Relaxed structures from a DFT study of Ru(cyclo[C(CH2)CHCHCHCH])(MeCp) adsorbed on Ru(0001)

They can include metastable forms and reference structures, such as a clean host or a free molecule. Learned potentials proposed many of the starting structures, and made any amorphous part.

A slab (C12H13Ru101), relaxed in rev-vdW-DF2 with the first 50 atoms held:
126
Lattice="13.5531 0 0 -6.7765 11.7373 0 0 0 25" pbc="T T F"
Ru 0 1.565 6
Ru 2.711 1.565 6
Ru 5.421 1.565 6
Ru 8.132 1.565 6
Ru 10.842 1.565 6
Ru -1.355 3.912 6
Ru 1.355 3.912 6
Ru 4.066 3.912 6
Ru 6.777 3.912 6
Ru 9.487 3.912 6
Ru -2.711 6.26 6
Ru 0 6.26 6
Ru 2.711 6.26 6
Ru 5.421 6.26 6
Ru 8.132 6.26 6
Ru -4.066 8.607 6
Ru -1.355 8.607 6
Ru 1.355 8.607 6
Ru 4.066 8.607 6
Ru 6.776 8.607 6
Ru -5.421 10.955 6
Ru -2.711 10.955 6
Ru 0 10.955 6
Ru 2.711 10.955 6
Ru 5.421 10.955 6
Ru 1.355 0.782 8.138
Ru 4.066 0.782 8.138
Ru 6.777 0.782 8.138
Ru 9.487 0.782 8.138
Ru 12.198 0.782 8.138
Ru 0 3.13 8.138
Ru 2.711 3.13 8.138
Ru 5.421 3.13 8.138
Ru 8.132 3.13 8.138
Ru 10.843 3.13 8.138
Ru -1.355 5.477 8.138
Ru 1.355 5.477 8.138
Ru 4.066 5.477 8.138
Ru 6.777 5.477 8.138
Ru 9.487 5.477 8.138
Ru -2.711 7.825 8.138
Ru 0 7.825 8.138
Ru 2.711 7.825 8.138
Ru 5.421 7.825 8.138
Ru 8.132 7.825 8.138
Ru -4.066 10.172 8.138
Ru -1.355 10.172 8.138
Ru 1.355 10.172 8.138
Ru 4.066 10.172 8.138
Ru 6.777 10.172 8.138
Ru -0.013 1.551 10.261
Ru 2.719 1.57 10.26
Ru 5.426 1.569 10.276
Ru 8.132 1.567 10.28
Ru 10.846 1.556 10.282
Ru -1.362 3.912 10.265
Ru 1.357 3.914 10.268
Ru 4.069 3.918 10.278
Ru 6.781 3.915 10.279
Ru 9.486 3.915 10.282
Ru -2.711 6.265 10.28
Ru 0.001 6.264 10.274
Ru 2.711 6.261 10.274
Ru 5.422 6.26 10.29
Ru 8.136 6.26 10.269
Ru -4.063 8.605 10.274
Ru -1.354 8.611 10.276
Ru 1.351 8.611 10.266
Ru 4.065 8.608 10.259
Ru 6.78 8.606 10.276
Ru 5.417 10.941 10.264
Ru -5.426 10.956 10.277
Ru -2.706 10.957 10.274
Ru -0.001 10.955 10.272
Ru 2.709 10.959 10.265
Ru 1.392 0.796 12.341
Ru 4.104 0.761 12.329
Ru 6.778 0.782 12.343
Ru 5.453 3.14 12.335
Ru 8.135 3.128 12.344
Ru 10.807 3.149 12.327
Ru 0.014 3.167 12.343
Ru -1.376 5.5 12.328
Ru 1.357 5.512 12.329
Ru 4.08 5.497 12.334
Ru 6.789 5.48 12.341
Ru 9.491 5.48 12.347
Ru -2.707 7.832 12.345
Ru 0 7.827 12.338
Ru 2.702 7.828 12.33
Ru 8.147 7.825 12.337
Ru -4.062 10.153 12.33
Ru -1.355 10.176 12.347
Ru 1.353 10.175 12.333
Ru 9.461 0.786 12.35
Ru 2.738 3.152 12.426
Ru 5.418 7.826 12.355
Ru 3.982 10.144 12.353
Ru 6.857 10.132 12.365
Ru 12.164 0.768 12.482
C 0.212 1.947 14.449
C 1.479 1.213 14.463
C 12.43 1.343 14.523
C 2.549 2.222 14.534
C 0.491 3.365 14.483
C 1.959 3.525 14.539
Ru 5.325 10.697 14.453
H 5.251 7.622 14.666
H 11.633 2.053 14.796
H 3.544 2.004 14.923
H -0.197 4.085 14.931
H 2.535 8.28 14.868
H 1.563 0.244 14.963
H 2.443 4.409 14.954
C 5.321 8.579 15.202
H 7.548 8.902 15.348
H 12.409 0.579 15.377
C 6.543 9.211 15.625
C 2.78 8.835 15.791
C 4.206 9.265 15.808
H 2.094 9.691 15.856
C 6.192 10.279 16.491
H 2.582 8.162 16.644
C 4.755 10.33 16.585
H 6.889 10.961 16.973
H 4.175 11.037 17.174

A slab (C12H13Ru101), relaxed in rev-vdW-DF2 with the first 50 atoms held:
126
Lattice="13.5531 0 0 -6.7765 11.7373 0 0 0 25" pbc="T T F"
Ru 0 1.565 6
Ru 2.711 1.565 6
Ru 5.421 1.565 6
Ru 8.132 1.565 6
Ru 10.842 1.565 6
Ru -1.355 3.912 6
Ru 1.355 3.912 6
Ru 4.066 3.912 6
Ru 6.777 3.912 6
Ru 9.487 3.912 6
Ru -2.711 6.26 6
Ru 0 6.26 6
Ru 2.711 6.26 6
Ru 5.421 6.26 6
Ru 8.132 6.26 6
Ru -4.066 8.607 6
Ru -1.355 8.607 6
Ru 1.355 8.607 6
Ru 4.066 8.607 6
Ru 6.776 8.607 6
Ru -5.421 10.955 6
Ru -2.711 10.955 6
Ru 0 10.955 6
Ru 2.711 10.955 6
Ru 5.421 10.955 6
Ru 1.355 0.782 8.138
Ru 4.066 0.782 8.138
Ru 6.777 0.782 8.138
Ru 9.487 0.782 8.138
Ru 12.198 0.782 8.138
Ru 0 3.13 8.138
Ru 2.711 3.13 8.138
Ru 5.421 3.13 8.138
Ru 8.132 3.13 8.138
Ru 10.843 3.13 8.138
Ru -1.355 5.477 8.138
Ru 1.355 5.477 8.138
Ru 4.066 5.477 8.138
Ru 6.777 5.477 8.138
Ru 9.487 5.477 8.138
Ru -2.711 7.825 8.138
Ru 0 7.825 8.138
Ru 2.711 7.825 8.138
Ru 5.421 7.825 8.138
Ru 8.132 7.825 8.138
Ru -4.066 10.172 8.138
Ru -1.355 10.172 8.138
Ru 1.355 10.172 8.138
Ru 4.066 10.172 8.138
Ru 6.777 10.172 8.138
Ru -0.011 6.265 10.247
Ru 0.005 1.582 10.288
Ru 2.706 1.583 10.256
Ru 5.419 1.571 10.267
Ru 8.136 1.561 10.281
Ru 10.839 1.564 10.28
Ru -1.355 3.907 10.28
Ru 1.348 3.915 10.265
Ru 4.057 3.912 10.286
Ru 6.78 3.912 10.283
Ru 9.487 3.908 10.273
Ru -2.716 6.256 10.281
Ru 2.719 6.265 10.259
Ru 5.419 6.255 10.283
Ru 8.127 6.254 10.278
Ru -4.068 8.601 10.273
Ru -1.354 8.604 10.275
Ru 1.358 8.609 10.262
Ru 4.063 8.608 10.273
Ru 6.775 8.602 10.278
Ru -5.423 10.951 10.26
Ru -2.711 10.952 10.264
Ru 0.002 10.952 10.274
Ru 2.712 10.952 10.277
Ru 5.42 10.951 10.275
Ru 1.349 0.743 12.345
Ru 4.092 0.737 12.345
Ru 6.805 0.788 12.329
Ru 9.493 0.775 12.348
Ru 12.179 0.788 12.334
Ru 5.459 3.141 12.331
Ru 8.135 3.123 12.345
Ru 10.854 3.125 12.344
Ru -1.373 5.483 12.331
Ru 1.35 5.514 12.308
Ru 6.768 5.474 12.346
Ru 9.489 5.466 12.342
Ru -2.697 7.79 12.33
Ru -0.003 7.822 12.321
Ru 2.713 7.833 12.33
Ru 5.42 7.822 12.343
Ru 8.122 7.785 12.332
Ru -1.327 10.149 12.328
Ru 1.359 10.166 12.341
Ru 4.071 10.168 12.345
Ru 6.743 10.155 12.329
Ru -0.032 3.134 12.392
Ru 4.068 5.489 12.359
Ru -4.062 10.124 12.416
Ru 2.737 3.183 12.53
C 2.902 1.103 14.421
C 4.015 0.178 14.464
C 1.646 0.353 14.451
Ru 1.523 4.311 14.544
C -3.335 10.554 14.522
C -4.763 10.666 14.52
C 3.017 2.558 14.565
H 0.478 7.138 14.793
H 4.963 0.436 14.939
H -2.795 9.703 14.938
H -5.43 9.902 14.922
H 0.773 0.75 14.978
H 3.975 2.872 14.999
H -1.267 5.099 15.195
H 3.212 7.447 15.239
H 2.162 2.773 15.321
C 0.683 6.221 15.344
C -0.25 5.157 15.579
C 1.904 5.944 16.051
C 3.095 6.837 16.149
H 4.021 6.262 16.293
C 0.385 4.204 16.432
C 1.709 4.696 16.718
H -0.061 3.287 16.808
H 2.982 7.525 17.004
H 2.458 4.194 17.33

A slab (C12H13Ru101), relaxed in rev-vdW-DF2 with the first 50 atoms held:
126
Lattice="13.5531 0 0 -6.7765 11.7373 0 0 0 25" pbc="T T F"
Ru 0 1.565 6
Ru 2.711 1.565 6
Ru 5.421 1.565 6
Ru 8.132 1.565 6
Ru 10.842 1.565 6
Ru -1.355 3.912 6
Ru 1.355 3.912 6
Ru 4.066 3.912 6
Ru 6.777 3.912 6
Ru 9.487 3.912 6
Ru -2.711 6.26 6
Ru 0 6.26 6
Ru 2.711 6.26 6
Ru 5.421 6.26 6
Ru 8.132 6.26 6
Ru -4.066 8.607 6
Ru -1.355 8.607 6
Ru 1.355 8.607 6
Ru 4.066 8.607 6
Ru 6.776 8.607 6
Ru -5.421 10.955 6
Ru -2.711 10.955 6
Ru 0 10.955 6
Ru 2.711 10.955 6
Ru 5.421 10.955 6
Ru 1.355 0.782 8.138
Ru 4.066 0.782 8.138
Ru 6.777 0.782 8.138
Ru 9.487 0.782 8.138
Ru 12.198 0.782 8.138
Ru 0 3.13 8.138
Ru 2.711 3.13 8.138
Ru 5.421 3.13 8.138
Ru 8.132 3.13 8.138
Ru 10.843 3.13 8.138
Ru -1.355 5.477 8.138
Ru 1.355 5.477 8.138
Ru 4.066 5.477 8.138
Ru 6.777 5.477 8.138
Ru 9.487 5.477 8.138
Ru -2.711 7.825 8.138
Ru 0 7.825 8.138
Ru 2.711 7.825 8.138
Ru 5.421 7.825 8.138
Ru 8.132 7.825 8.138
Ru -4.066 10.172 8.138
Ru -1.355 10.172 8.138
Ru 1.355 10.172 8.138
Ru 4.066 10.172 8.138
Ru 6.777 10.172 8.138
Ru 5.422 6.245 10.246
Ru 2.711 10.955 10.25
Ru 0.001 1.564 10.286
Ru 2.703 1.561 10.284
Ru 5.42 1.563 10.277
Ru 8.126 1.567 10.258
Ru 10.85 1.565 10.269
Ru -1.355 3.92 10.275
Ru 1.352 3.911 10.274
Ru 4.06 3.906 10.281
Ru 6.778 3.913 10.277
Ru 9.484 3.914 10.266
Ru -2.71 6.263 10.274
Ru 0 6.259 10.276
Ru 2.708 6.258 10.28
Ru 8.133 6.262 10.262
Ru -4.069 8.605 10.275
Ru -1.359 8.606 10.277
Ru 1.369 8.602 10.286
Ru 4.06 8.603 10.271
Ru 6.784 8.614 10.262
Ru 5.417 10.947 10.285
Ru -5.428 10.952 10.286
Ru -2.718 10.953 10.274
Ru 0 10.957 10.268
Ru 4.033 0.786 12.333
Ru 12.224 0.819 12.344
Ru -0.003 3.132 12.342
Ru 2.703 3.131 12.342
Ru 5.417 3.152 12.334
Ru 8.12 3.17 12.327
Ru 10.866 3.182 12.322
Ru -1.352 5.488 12.341
Ru 1.358 5.48 12.342
Ru 4.069 5.452 12.332
Ru 6.777 5.475 12.322
Ru 9.482 5.476 12.338
Ru -2.713 7.824 12.346
Ru -0.005 7.81 12.335
Ru 5.453 7.807 12.314
Ru 8.141 7.819 12.331
Ru -1.382 10.134 12.328
Ru -4.066 10.17 12.344
Ru 1.354 0.771 12.35
Ru 6.724 0.782 12.393
Ru 9.523 0.858 12.372
Ru 2.704 7.778 12.385
Ru 1.345 10.163 12.352
Ru 6.768 10.162 12.374
Ru 4.073 10.119 12.485
C 10.343 0.266 14.414
C 1.718 10.493 14.438
C 3.222 10.556 14.42
C 7.998 0.137 14.492
C 9.143 1.043 14.503
Ru 4.545 8.658 14.549
C 6.637 0.566 14.587
H 11.325 0.624 14.744
H 6.462 6.349 14.846
H 9.081 2.067 14.879
H -0.873 11.551 14.898
H 6.462 1.557 15.016
H 1.212 9.715 15.017
H 3.813 5.854 15.184
H 8.066 8.579 15.312
C 5.756 6.979 15.386
H 3.726 10.106 15.359
C 4.363 6.706 15.583
C 6.101 8.184 16.089
C 7.465 8.777 16.212
C 3.827 7.736 16.416
H 7.418 9.866 16.356
C 4.905 8.638 16.732
H 2.797 7.813 16.754
H 7.99 8.337 17.076
H 4.834 9.528 17.356

A slab (C12H13Ru101), relaxed in rev-vdW-DF2 with the first 50 atoms held:
126
Lattice="13.5531 0 0 -6.7765 11.7373 0 0 0 25" pbc="T T F"
Ru 0 1.565 6
Ru 2.711 1.565 6
Ru 5.421 1.565 6
Ru 8.132 1.565 6
Ru 10.842 1.565 6
Ru -1.355 3.912 6
Ru 1.355 3.912 6
Ru 4.066 3.912 6
Ru 6.777 3.912 6
Ru 9.487 3.912 6
Ru -2.711 6.26 6
Ru 0 6.26 6
Ru 2.711 6.26 6
Ru 5.421 6.26 6
Ru 8.132 6.26 6
Ru -4.066 8.607 6
Ru -1.355 8.607 6
Ru 1.355 8.607 6
Ru 4.066 8.607 6
Ru 6.776 8.607 6
Ru -5.421 10.955 6
Ru -2.711 10.955 6
Ru 0 10.955 6
Ru 2.711 10.955 6
Ru 5.421 10.955 6
Ru 1.355 0.782 8.138
Ru 4.066 0.782 8.138
Ru 6.777 0.782 8.138
Ru 9.487 0.782 8.138
Ru 12.198 0.782 8.138
Ru 0 3.13 8.138
Ru 2.711 3.13 8.138
Ru 5.421 3.13 8.138
Ru 8.132 3.13 8.138
Ru 10.843 3.13 8.138
Ru -1.355 5.477 8.138
Ru 1.355 5.477 8.138
Ru 4.066 5.477 8.138
Ru 6.777 5.477 8.138
Ru 9.487 5.477 8.138
Ru -2.711 7.825 8.138
Ru 0 7.825 8.138
Ru 2.711 7.825 8.138
Ru 5.421 7.825 8.138
Ru 8.132 7.825 8.138
Ru -4.066 10.172 8.138
Ru -1.355 10.172 8.138
Ru 1.355 10.172 8.138
Ru 4.066 10.172 8.138
Ru 6.777 10.172 8.138
Ru 5.422 6.245 10.246
Ru 2.711 10.954 10.25
Ru 0.001 1.563 10.286
Ru 2.703 1.561 10.284
Ru 5.42 1.563 10.277
Ru 8.127 1.567 10.258
Ru 10.85 1.564 10.269
Ru -1.355 3.92 10.275
Ru 1.351 3.91 10.274
Ru 4.06 3.906 10.281
Ru 6.777 3.913 10.277
Ru 9.484 3.914 10.266
Ru -2.71 6.263 10.274
Ru 0 6.259 10.276
Ru 2.708 6.257 10.279
Ru 8.133 6.262 10.262
Ru -4.069 8.605 10.275
Ru -1.359 8.606 10.277
Ru 1.369 8.602 10.286
Ru 4.06 8.603 10.271
Ru 6.784 8.613 10.263
Ru 5.416 10.946 10.285
Ru -5.428 10.952 10.286
Ru -2.718 10.953 10.274
Ru 0 10.957 10.268
Ru 4.032 0.786 12.333
Ru 12.224 0.818 12.345
Ru -0.003 3.131 12.342
Ru 2.703 3.131 12.342
Ru 5.416 3.152 12.334
Ru 8.12 3.17 12.327
Ru 10.865 3.182 12.322
Ru -1.352 5.487 12.341
Ru 1.358 5.479 12.342
Ru 4.069 5.452 12.331
Ru 6.777 5.475 12.322
Ru 9.482 5.476 12.338
Ru -2.713 7.824 12.346
Ru -0.005 7.809 12.335
Ru 5.453 7.805 12.315
Ru 8.14 7.819 12.332
Ru -1.382 10.134 12.328
Ru -4.066 10.169 12.345
Ru 1.354 0.77 12.35
Ru 6.725 0.782 12.393
Ru 9.522 0.857 12.371
Ru 2.701 7.777 12.384
Ru 1.344 10.163 12.352
Ru 6.769 10.163 12.373
Ru 4.072 10.117 12.486
C 10.345 0.257 14.413
C 1.714 10.492 14.438
C 3.218 10.549 14.421
C 7.999 0.137 14.492
C 9.147 1.039 14.502
Ru 4.519 8.638 14.547
C 6.64 0.571 14.587
H 11.328 0.613 14.744
H 6.394 6.293 14.846
H 9.09 2.063 14.88
H -0.872 11.559 14.899
H 6.468 1.563 15.015
H 1.204 9.716 15.017
H 3.736 5.842 15.167
H 8.035 8.484 15.33
C 5.696 6.933 15.383
H 3.725 10.1 15.359
C 4.297 6.683 15.572
C 6.057 8.129 16.093
C 7.43 8.698 16.224
C 3.774 7.719 16.405
H 7.403 9.788 16.363
H 2.743 7.812 16.738
C 4.865 8.601 16.731
H 7.942 8.253 17.095
H 4.806 9.489 17.359
